Relaxed structures from a DFT study of an N vacancy near the interface of Si3N4 on Si(001)

They can include metastable forms and reference structures, such as a clean host or a free molecule. Learned potentials proposed many of the starting structures, and made any amorphous part.

A periodic cell (H18N71Si163, charge -1), relaxed in r2SCAN:
252
Lattice="11.5491 0 0 0 11.5491 0 0.5542 0.4135 28.1478" pbc="T T T"
N 6.867 3.58 0.011
N 11.422 5.034 0.068
Si 6.555 8.946 0.077
H 0.093 6.015 0.199
N 6.521 10.635 0.226
N 4.05 3.958 0.449
N 4.145 0.26 0.568
Si 9.74 0.463 0.797
Si 9.708 8.52 0.92
Si 9.939 4.58 0.964
Si 2.49 3.477 1.119
Si 5.647 3.826 1.204
Si 2.531 11.539 1.204
Si 2.806 7.735 1.327
Si 5.595 11.438 1.462
Si 5.198 7.839 1.565
Si 9.955 2.391 2.208
Si 2.126 5.673 2.34
Si 9.78 6.423 2.349
Si 5.889 5.822 2.516
Si 9.636 10.218 2.48
Si 5.981 1.949 2.583
Si 2.154 9.658 2.562
Si 2.254 1.824 2.683
Si 5.687 9.687 2.959
Si 8.03 2.184 3.727
Si 0.183 6.074 3.695
Si 0.194 2.166 3.781
Si 7.888 6.072 3.762
Si 0.097 9.896 3.769
Si 3.964 5.782 3.892
Si 7.818 9.866 3.946
Si 4.127 1.952 4.052
Si 3.81 9.742 4.237
Si 0.181 4.127 5.109
Si 7.932 4.103 5.118
Si 0.171 7.938 5.147
Si 0.167 0.241 5.192
Si 7.894 0.286 5.225
Si 7.855 7.904 5.241
Si 4.039 3.942 5.31
Si 3.939 7.707 5.332
Si 3.999 0.14 5.493
Si 9.83 4.077 6.521
Si 9.812 0.198 6.601
Si 2.058 4.05 6.574
Si 6.02 4.051 6.565
Si 2.017 7.855 6.633
Si 5.93 7.854 6.605
Si 9.811 7.876 6.559
Si 2.011 0.221 6.695
Si 6.011 0.203 6.684
Si 9.817 2.168 7.921
Si 9.818 5.965 7.946
Si 2.041 2.171 7.996
Si 5.984 2.163 7.983
Si 2.055 5.944 7.984
Si 5.969 5.949 7.973
Si 2.071 9.785 7.985
Si 5.976 9.774 7.981
Si 9.813 9.789 7.956
Si 4.016 2.171 9.3
Si 7.917 2.166 9.323
Si 4.014 5.972 9.314
Si 7.894 5.964 9.324
Si 4.024 9.794 9.318
Si 7.894 9.761 9.347
Si 11.689 2.168 9.36
Si 11.712 5.947 9.359
Si 11.721 9.766 9.364
Si 4.026 0.207 10.607
Si 7.905 0.204 10.616
Si 11.722 0.196 10.642
Si 4.012 4.074 10.703
Si 7.891 4.079 10.727
Si 7.892 7.84 10.747
Si 4.027 7.872 10.722
Si 11.721 4.073 10.761
Si 11.734 7.839 10.762
Si 5.961 0.241 11.933
Si 2.113 0.23 11.973
Si 9.81 11.695 11.991
Si 2.12 4.081 12.115
Si 5.933 4.087 12.067
Si 9.803 4.081 12.111
Si 9.81 7.811 12.132
Si 2.123 7.858 12.143
Si 5.947 7.856 12.111
Si 5.906 2.126 13.347
Si 9.815 2.077 13.304
Si 6.016 9.897 13.296
Si 2.14 2.111 13.395
Si 9.815 9.787 13.386
Si 2.082 9.89 13.352
Si 2.164 5.94 13.601
Si 5.909 5.935 13.559
Si 9.822 5.932 13.605
Si 7.874 1.997 14.582
Si 4.075 10.034 14.566
Si 11.721 2.033 14.658
Si 7.892 9.796 14.726
Si 4.038 2.205 14.814
Si 11.723 9.837 14.756
Si 7.83 5.863 14.93
Si 11.793 5.921 14.986
Si 4.058 5.958 15.106
Si 4.136 8.247 15.984
Si 4.047 0.269 16.122
Si 7.881 3.749 16.084
Si 7.794 7.892 16.145
Si 7.956 11.745 16.056
Si 11.632 11.761 16.135
Si 11.755 3.812 16.154
Si 0.347 7.981 16.207
Si 4.034 3.867 16.557
H 9.707 9.776 17.141
Si 9.808 8.277 17.235
Si 9.798 3.183 17.312
Si 2.044 0.256 17.407
Si 2.368 8.709 17.415
Si 6.054 11.702 17.399
Si 5.925 8.543 17.474
Si 9.767 0.718 17.576
Si 6.185 3.237 17.659
Si 1.918 3.35 17.756
N 6.077 10.137 18.193
N 2.056 10.258 18.27
N 1.904 1.716 18.436
N 6.279 1.566 18.463
N 2.769 7.438 18.545
N 5.655 7.363 18.723
N 9.741 4.099 18.843
H 6.375 6.647 18.785
H 11.608 7.217 18.883
H 6.864 10.074 18.867
N 6.637 4.349 18.971
N 1.334 4.447 19.04
Si 4.178 6.842 19.399
N 4.006 5.112 19.455
Si 9.797 8.596 19.519
Si 1.357 7.398 19.556
Si 8.21 4.087 19.706
Si 11.274 4.154 19.727
N 11.016 9.844 19.657
Si 0.762 1.192 19.768
Si 1.131 10.249 19.819
Si 9.804 11.104 19.752
N 8.559 9.799 19.873
Si 6.437 1.678 20.222
Si 5.354 4.294 20.207
Si 2.453 4.95 20.288
N 11.692 2.639 20.48
N 1.66 8.806 20.527
N 7.819 2.636 20.638
N 5.127 2.692 20.728
N 1.735 6.394 20.837
N 9.271 7.606 20.876
H 3.979 10.242 20.877
N 1.551 11.563 20.916
N 8.397 5.02 21.149
N 4.157 7.203 21.179
H 5.923 8.516 21.153
H 9.605 1.275 21.321
N 10.982 4.956 21.255
N 9.537 11.809 21.306
Si 8.236 9.027 21.386
N 6.033 0.53 21.506
Si 2.585 7.8 21.522
H 6.542 5.767 21.616
N 5.773 5.11 21.676
Si 9.642 6.094 21.677
N 6.539 9.107 21.712
N 3.084 4.402 21.815
N 3.998 10.389 21.888
Si 11.227 3.34 21.959
Si 8.285 3.569 22.041
Si 4.943 1.77 22.179
Si 4.287 5.741 22.206
Si 5.712 10.524 22.27
Si 2.686 11.489 22.258
N 3.237 1.579 22.399
H 11.598 8.764 22.403
N 9.757 2.77 22.463
H 11.563 11.616 22.607
Si 2.549 3.106 22.822
N 8.991 9.566 22.9
N 11.292 8.011 23.012
Si 9.447 11.287 22.958
N 0.85 3.015 23.132
N 2.406 8.118 23.12
N 9.314 6.455 23.41
N 11.092 11.597 23.517
Si 9.775 8.202 23.732
N 5.527 1.997 23.833
N 7.99 3.81 23.769
N 8.335 0.858 23.866
N 4.241 5.984 23.914
Si 1.08 7.47 23.907
N 2.163 10.872 23.858
Si 9.103 2.407 23.982
N 6.068 10.77 23.985
N 1.379 5.831 24.074
H 4.399 7.918 24.291
Si 2.653 9.273 24.334
Si 6.679 0.793 24.422
N 3.125 3.55 24.357
H 0.608 5.291 24.448
Si 8.426 5.358 24.475
Si 2.848 5.231 24.722
N 4.266 8.817 24.745
Si 0.81 11.591 24.716
Si 12.016 2.768 24.78
N 7.075 6.34 24.865
Si 4.524 2.805 25.042
Si 5.531 5.667 25.003
N 10.323 2.506 25.095
N 1.319 8.5 25.303
Si 5.532 9.774 25.3
N 9.961 8.699 25.446
N 1.348 1.527 25.477
N 5.278 4.161 25.77
N 11.988 4.109 25.853
N 9.161 4.907 26.011
N 11.759 10.844 26.09
N 6.639 0.899 26.176
Si 10.359 3.743 26.244
Si 11.561 9.156 26.179
N 3.981 1.758 26.302
N 6.952 8.913 26.275
Si 8.727 9.57 26.34
Si 6.81 7.128 26.414
N 2.845 5.364 26.467
N 4.719 10.595 26.529
N 5.241 6.538 26.563
Si 2.345 1.742 26.889
Si 5.062 0.632 26.992
Si 4.475 5.085 27.049
H 3.954 10.092 26.953
Si 1.446 4.595 27.124
Si 8.01 11.801 27.091
H 10.331 3.281 27.633
Si 8.604 5.126 27.665
N 7.84 6.641 27.658
N 9.095 1.245 27.827
Si 11.992 11.133 27.78
N 2.081 3.198 27.904
H 8.488 7.384 27.934
N 2.051 11.899 27.936
H 7.717 3.02 28.043
H 2.982 8.326 28.043
N 8.836 9.043 28.038
N 11.572 9.32 27.958

A periodic cell (H18N71Si163, charge +1), relaxed in HSE06:
252
Lattice="11.5491 0 0 0 11.5491 0 0.5542 0.4135 28.1478" pbc="T T T"
N 6.857 3.578 0.005
N 11.412 5.013 0.076
Si 6.53 8.938 0.076
H 0.08 5.994 0.205
N 6.475 10.628 0.196
N 4.045 3.954 0.446
N 4.12 0.245 0.557
Si 9.709 0.453 0.79
Si 9.688 8.517 0.911
Si 9.927 4.568 0.968
Si 2.489 3.473 1.122
Si 5.642 3.823 1.203
Si 2.51 11.532 1.202
Si 2.799 7.729 1.344
Si 5.57 11.431 1.452
Si 5.186 7.83 1.577
Si 9.939 2.38 2.203
Si 2.121 5.664 2.341
Si 9.773 6.42 2.341
Si 5.885 5.813 2.518
Si 9.627 10.214 2.473
Si 5.968 1.941 2.576
Si 2.148 9.655 2.568
Si 2.246 1.816 2.682
Si 5.681 9.685 2.955
Si 8.018 2.175 3.721
Si 0.177 6.067 3.69
Si 0.183 2.16 3.773
Si 7.885 6.067 3.76
Si 0.09 9.892 3.765
Si 3.959 5.775 3.888
Si 7.812 9.864 3.942
Si 4.12 1.946 4.049
Si 3.806 9.741 4.236
Si 0.174 4.122 5.102
Si 7.928 4.097 5.111
Si 0.167 7.933 5.14
Si 0.161 0.238 5.186
Si 7.891 0.282 5.22
Si 7.852 7.901 5.234
Si 4.036 3.937 5.307
Si 3.937 7.702 5.323
Si 3.998 0.137 5.492
Si 9.825 4.071 6.514
Si 9.808 0.193 6.595
Si 2.054 4.046 6.566
Si 6.019 4.047 6.558
Si 2.016 7.851 6.624
Si 5.928 7.851 6.596
Si 9.809 7.871 6.551
Si 2.007 0.219 6.688
Si 6.011 0.199 6.679
Si 9.816 2.163 7.913
Si 9.816 5.96 7.936
Si 9.812 9.783 7.947
Si 2.04 2.168 7.989
Si 5.985 2.16 7.975
Si 2.057 5.94 7.976
Si 5.97 5.946 7.964
Si 2.071 9.781 7.974
Si 5.977 9.769 7.973
Si 4.019 2.167 9.29
Si 7.917 2.163 9.315
Si 11.688 2.164 9.349
Si 11.711 5.944 9.346
Si 4.018 5.969 9.306
Si 7.895 5.962 9.317
Si 4.026 9.789 9.307
Si 7.894 9.755 9.339
Si 11.721 9.761 9.351
Si 4.032 0.202 10.596
Si 7.907 0.199 10.605
Si 11.724 0.191 10.626
Si 4.02 4.069 10.694
Si 7.892 4.075 10.717
Si 11.722 4.069 10.748
Si 7.897 7.837 10.742
Si 11.738 7.835 10.748
Si 4.033 7.87 10.713
Si 5.967 0.235 11.925
Si 2.116 0.225 11.952
Si 9.813 11.691 11.975
Si 2.123 4.077 12.097
Si 5.939 4.081 12.064
Si 9.806 4.081 12.098
Si 9.819 7.81 12.123
Si 2.127 7.853 12.127
Si 5.952 7.852 12.106
Si 5.915 2.116 13.342
Si 9.815 2.073 13.284
Si 2.09 9.887 13.331
Si 6.033 9.893 13.292
Si 2.147 2.106 13.37
Si 9.828 9.789 13.376
Si 2.166 5.934 13.583
Si 5.913 5.931 13.555
Si 9.821 5.93 13.592
Si 4.082 10.016 14.543
Si 7.888 2.002 14.579
Si 11.726 2.033 14.626
Si 7.915 9.787 14.725
Si 11.741 9.839 14.743
Si 4.036 2.194 14.795
Si 7.836 5.872 14.924
Si 11.796 5.921 14.964
Si 4.051 5.951 15.093
Si 4.141 8.237 15.971
Si 7.962 11.74 16.049
Si 4.081 0.253 16.093
Si 7.874 3.76 16.073
Si 11.732 3.806 16.123
Si 11.645 11.777 16.115
Si 7.801 7.893 16.154
Si 0.348 7.977 16.186
Si 4.049 3.852 16.537
H 9.738 9.822 17.138
Si 9.826 8.318 17.22
Si 9.787 3.185 17.294
Si 2.355 8.68 17.384
Si 6.064 11.699 17.398
Si 2.082 11.759 17.357
Si 9.756 0.751 17.54
Si 5.92 8.543 17.466
Si 6.19 3.23 17.65
Si 1.908 3.378 17.698
N 6.061 10.137 18.187
N 2.026 10.245 18.258
N 1.907 1.675 18.447
N 6.28 1.566 18.457
N 2.765 7.439 18.544
N 5.651 7.374 18.726
H 6.364 6.654 18.777
N 9.76 4.044 18.857
H 11.601 7.23 18.854
H 6.829 10.064 18.873
N 6.642 4.346 18.957
N 1.345 4.405 19.041
N 4.009 5.114 19.434
Si 4.179 6.846 19.397
Si 1.354 7.37 19.533
Si 9.834 8.623 19.504
Si 8.208 4.077 19.702
Si 11.28 4.14 19.72
N 11.008 9.976 19.655
N 8.542 9.77 19.849
Si 1.153 10.171 19.787
Si 9.662 11.095 19.777
Si 1.346 1.496 20.029
Si 6.417 1.69 20.209
Si 5.359 4.3 20.19
Si 2.474 4.951 20.275
N 11.751 2.601 20.51
N 1.623 8.771 20.533
N 7.793 2.648 20.642
N 5.1 2.698 20.7
N 1.714 6.37 20.817
H 3.988 10.285 20.841
N 1.58 11.553 20.809
N 9.312 7.625 20.856
N 8.406 5.03 21.128
H 5.938 8.549 21.087
N 10.983 4.928 21.239
N 4.135 7.188 21.172
H 9.489 1.288 21.317
N 9.479 11.82 21.307
Si 8.239 9.015 21.387
N 5.995 0.534 21.479
Si 2.562 7.759 21.526
H 6.542 5.764 21.605
N 5.771 5.111 21.655
Si 9.644 6.104 21.676
N 6.539 9.12 21.679
N 3.083 4.398 21.8
N 3.984 10.395 21.855
Si 11.21 3.354 21.991
Si 8.269 3.587 22.037
Si 4.911 1.772 22.148
Si 4.288 5.731 22.204
N 3.158 1.595 22.276
Si 5.707 10.526 22.261
Si 2.682 11.463 22.262
N 9.739 2.763 22.432
H 11.587 8.752 22.436
H 11.515 11.65 22.59
Si 2.528 3.131 22.827
N 8.989 9.562 22.885
N 11.273 7.978 23.01
Si 9.413 11.288 22.968
N 0.838 3.026 23.138
N 2.378 8.106 23.11
N 9.289 6.456 23.393
N 11.062 11.612 23.502
Si 9.761 8.194 23.739
N 5.462 1.968 23.805
N 7.985 3.808 23.751
N 2.125 10.867 23.811
N 8.307 0.864 23.851
N 4.231 5.97 23.903
Si 1.062 7.453 23.919
Si 9.089 2.406 23.969
N 6.058 10.757 23.963
N 1.371 5.818 24.093
H 4.377 7.918 24.27
Si 2.63 9.262 24.326
Si 6.646 0.784 24.41
N 3.112 3.537 24.35
H 0.622 5.293 24.534
Si 8.411 5.356 24.477
Si 2.846 5.223 24.733
N 4.248 8.824 24.709
Si 0.781 11.601 24.708
Si 12.007 2.772 24.793
N 7.059 6.331 24.858
Si 4.504 2.79 25.048
Si 5.517 5.658 25.003
N 10.313 2.521 25.071
N 1.297 8.511 25.286
Si 5.52 9.764 25.294
N 9.938 8.706 25.433
N 1.343 1.522 25.462
N 5.258 4.149 25.756
N 11.975 4.104 25.862
N 9.148 4.908 26
N 11.743 10.846 26.073
N 6.612 0.89 26.152
Si 10.339 3.742 26.245
Si 11.535 9.164 26.172
N 3.963 1.742 26.295
N 6.929 8.905 26.26
Si 8.699 9.566 26.341
Si 6.793 7.121 26.41
N 2.837 5.348 26.467
N 5.225 6.523 26.547
N 4.686 10.588 26.498
Si 2.333 1.731 26.897
Si 5.044 0.613 26.99
H 3.956 10.064 26.956
Si 1.438 4.58 27.137
Si 4.465 5.07 27.05
Si 7.981 11.793 27.082
H 10.291 3.251 27.624
N 7.826 6.638 27.648
Si 8.592 5.124 27.664
N 9.07 1.228 27.812
Si 11.964 11.135 27.773
N 2.082 3.187 27.902
H 8.463 7.384 27.932
N 11.54 9.328 27.936
N 2.024 11.892 27.932
H 7.711 3.02 28.045
N 8.81 9.041 28.03
H 2.979 8.323 28.06

A periodic cell (H18N71Si163, net moment 1 μB), relaxed in HSE06:
252
Lattice="11.5491 0 0 0 11.5491 0 0.5542 0.4135 28.1478" pbc="T T T"
N 6.846 3.651 0.023
N 11.428 5.031 0.11
H 0.107 6.005 0.263
N 6.477 10.647 0.275
N 4.045 3.98 0.48
N 4.1 0.243 0.609
Si 9.732 0.435 0.826
Si 9.701 8.53 0.889
Si 9.932 4.575 0.972
Si 2.49 3.484 1.147
Si 5.64 3.856 1.233
Si 2.838 7.734 1.336
Si 2.495 11.53 1.254
Si 5.243 7.859 1.527
Si 5.543 11.431 1.512
Si 9.944 2.382 2.213
Si 2.123 5.679 2.345
Si 9.753 6.427 2.34
Si 5.885 5.848 2.528
Si 9.616 10.195 2.486
Si 5.964 1.956 2.591
Si 2.149 9.635 2.587
Si 2.24 1.828 2.709
Si 5.673 9.666 2.977
Si 8.018 2.171 3.729
Si 0.166 6.075 3.684
Si 0.175 2.163 3.792
Si 7.88 6.067 3.77
Si 0.083 9.879 3.773
Si 3.955 5.788 3.893
Si 7.802 9.857 3.955
Si 4.118 1.95 4.067
Si 3.8 9.728 4.257
Si 0.161 4.128 5.105
Si 7.921 4.092 5.116
Si 0.152 7.927 5.149
Si 0.151 0.229 5.191
Si 7.883 0.277 5.228
Si 7.844 7.896 5.246
Si 4.028 3.944 5.31
Si 3.924 7.694 5.343
Si 3.991 0.132 5.5
Si 9.815 4.067 6.521
Si 9.799 0.184 6.604
Si 2.041 4.042 6.564
Si 6.01 4.038 6.559
Si 1.998 7.842 6.631
Si 5.919 7.842 6.603
Si 9.797 7.863 6.562
Si 1.997 0.209 6.691
Si 6.002 0.19 6.687
Si 9.803 2.155 7.918
Si 9.799 5.953 7.944
Si 2.024 2.161 7.986
Si 5.969 2.152 7.979
Si 2.034 5.93 7.974
Si 5.958 5.934 7.962
Si 2.055 9.772 7.979
Si 5.963 9.759 7.977
Si 9.797 9.773 7.957
Si 3.998 2.157 9.29
Si 7.901 2.151 9.318
Si 7.875 5.947 9.318
Si 3.998 5.955 9.287
Si 7.875 9.739 9.345
Si 4.01 9.774 9.307
Si 11.675 2.153 9.353
Si 11.694 5.93 9.35
Si 11.707 9.747 9.359
Si 4.011 0.187 10.592
Si 7.885 0.184 10.605
Si 11.708 0.177 10.63
Si 3.993 4.068 10.68
Si 7.873 4.064 10.719
Si 4.008 7.843 10.699
Si 7.864 7.817 10.744
Si 11.705 4.058 10.751
Si 11.718 7.817 10.754
Si 5.942 0.22 11.922
Si 2.1 0.203 11.956
Si 5.907 4.079 12.045
Si 9.791 11.67 11.971
Si 2.108 4.073 12.096
Si 9.789 4.066 12.099
Si 2.115 7.824 12.123
Si 5.91 7.822 12.104
Si 9.787 7.779 12.114
Si 5.879 2.121 13.316
Si 9.802 2.054 13.275
Si 2.074 9.852 13.325
Si 5.972 9.866 13.276
Si 2.146 2.098 13.355
Si 9.79 9.755 13.357
Si 2.142 5.92 13.6
Si 5.878 5.903 13.563
Si 9.798 5.91 13.6
Si 7.849 2.014 14.535
Si 11.729 2.016 14.596
Si 4.044 10.011 14.573
Si 7.856 9.734 14.679
Si 11.71 9.768 14.705
Si 4.025 2.181 14.795
Si 7.808 5.832 14.926
Si 11.766 5.909 14.984
Si 4.025 5.909 15.118
Si 7.847 11.714 15.927
Si 4.124 8.206 15.971
Si 11.651 11.712 16.012
Si 4.018 0.267 16.129
Si 7.868 3.727 16.091
Si 11.726 3.778 16.107
Si 7.772 7.859 16.142
Si 11.857 7.964 16.229
Si 4.002 3.788 16.58
H 9.64 9.787 17.102
Si 9.695 0.661 17.27
Si 9.805 3.134 17.288
Si 9.761 8.294 17.27
Si 2.365 8.664 17.396
Si 6.031 11.688 17.398
Si 1.996 11.769 17.396
Si 5.908 8.517 17.464
Si 6.178 3.195 17.665
Si 1.818 3.286 17.743
N 6.083 10.117 18.174
N 2.119 10.229 18.255
N 6.276 1.533 18.474
N 1.633 1.617 18.477
N 2.775 7.411 18.544
N 5.651 7.358 18.732
H 6.382 6.659 18.806
N 9.819 3.963 18.882
H 11.596 7.172 18.887
H 6.825 10.075 18.882
N 6.666 4.306 18.965
N 1.353 4.491 18.961
N 4.034 5.08 19.446
Si 4.182 6.815 19.41
N 11.154 9.851 19.427
Si 9.946 11.106 19.366
Si 1.366 7.316 19.539
Si 9.853 8.662 19.572
Si 8.244 4.029 19.689
Si 11.346 4.205 19.77
Si 1.263 10.13 19.789
Si 0.792 1.33 20.041
N 8.76 10.013 20.049
N 10.682 0.819 20.203
Si 6.431 1.675 20.233
Si 5.388 4.288 20.209
Si 2.488 4.881 20.274
H 10.062 1.599 20.386
N 1.652 8.714 20.544
N 7.853 2.582 20.624
N 5.134 2.695 20.736
N 0.51 2.877 20.663
N 1.752 6.317 20.821
N 1.615 11.517 20.808
N 9.302 7.696 20.924
H 4.008 10.223 20.899
N 8.417 4.996 21.11
H 6.077 8.63 21.077
N 4.161 7.164 21.184
N 10.966 5.014 21.279
N 6.027 0.559 21.538
Si 2.583 7.708 21.536
Si 8.348 9.152 21.512
H 6.557 5.766 21.622
N 5.798 5.103 21.673
Si 9.62 6.114 21.681
N 6.626 9.217 21.701
N 3.115 4.373 21.823
N 4.009 10.399 21.903
Si 8.341 3.533 22.012
Si 11.261 3.435 22.052
Si 4.922 1.785 22.195
Si 4.305 5.704 22.218
Si 2.673 11.476 22.237
Si 5.723 10.565 22.301
N 3.204 1.572 22.385
N 9.808 2.692 22.4
H 11.598 8.729 22.485
Si 2.535 3.107 22.848
H 11.046 11.586 22.753
N 11.312 7.921 23.026
N 2.414 8.082 23.118
N 8.999 9.48 23.099
N 0.851 3.046 23.224
N 9.312 6.389 23.411
N 8.038 3.759 23.722
Si 9.824 8.067 23.813
N 2.098 10.852 23.809
N 10.907 11.509 23.759
N 5.48 2.017 23.859
Si 9.146 2.351 23.94
N 4.249 5.955 23.924
Si 1.109 7.431 23.94
N 8.273 0.861 23.994
N 6.057 10.807 24.017
N 1.393 5.797 24.121
Si 9.27 10.939 24.107
H 4.416 7.935 24.27
Si 2.655 9.264 24.311
N 3.112 3.533 24.388
Si 6.607 0.842 24.495
H 0.637 5.274 24.548
Si 8.418 5.3 24.47
N 4.277 8.838 24.712
Si 2.865 5.211 24.758
Si 0.786 11.554 24.759
Si 12.023 2.762 24.85
N 7.077 6.304 24.852
Si 5.531 5.653 25.024
N 10.326 2.517 25.087
Si 4.494 2.801 25.093
N 1.373 8.481 25.309
Si 5.532 9.784 25.313
N 1.321 1.487 25.526
N 10.059 8.51 25.516
N 5.259 4.158 25.803
N 11.974 4.098 25.916
N 9.135 4.88 26.01
N 11.776 10.771 26.133
N 6.565 0.939 26.245
N 6.979 8.951 26.224
Si 11.613 9.072 26.23
Si 8.807 9.635 26.173
N 3.942 1.742 26.336
Si 10.333 3.725 26.267
Si 6.837 7.149 26.381
N 2.851 5.362 26.5
N 5.271 6.542 26.568
N 4.702 10.573 26.552
Si 2.316 1.728 26.941
Si 5.003 0.612 27.044
H 3.961 10.038 26.979
Si 4.481 5.1 27.081
Si 1.448 4.592 27.168
Si 7.921 11.884 27.195
N 7.897 6.71 27.619
H 10.28 3.251 27.651
Si 8.605 5.163 27.663
H 8.585 7.439 27.805
Si 11.992 11.085 27.818
N 9.091 1.258 27.857
N 2.082 3.194 27.939
N 8.892 9.164 27.929
H 7.665 3.093 28.011
N 11.635 9.272 28.006
N 2.022 11.89 27.983
H 2.995 8.328 28.059
Si 7.161 9.389 28.141
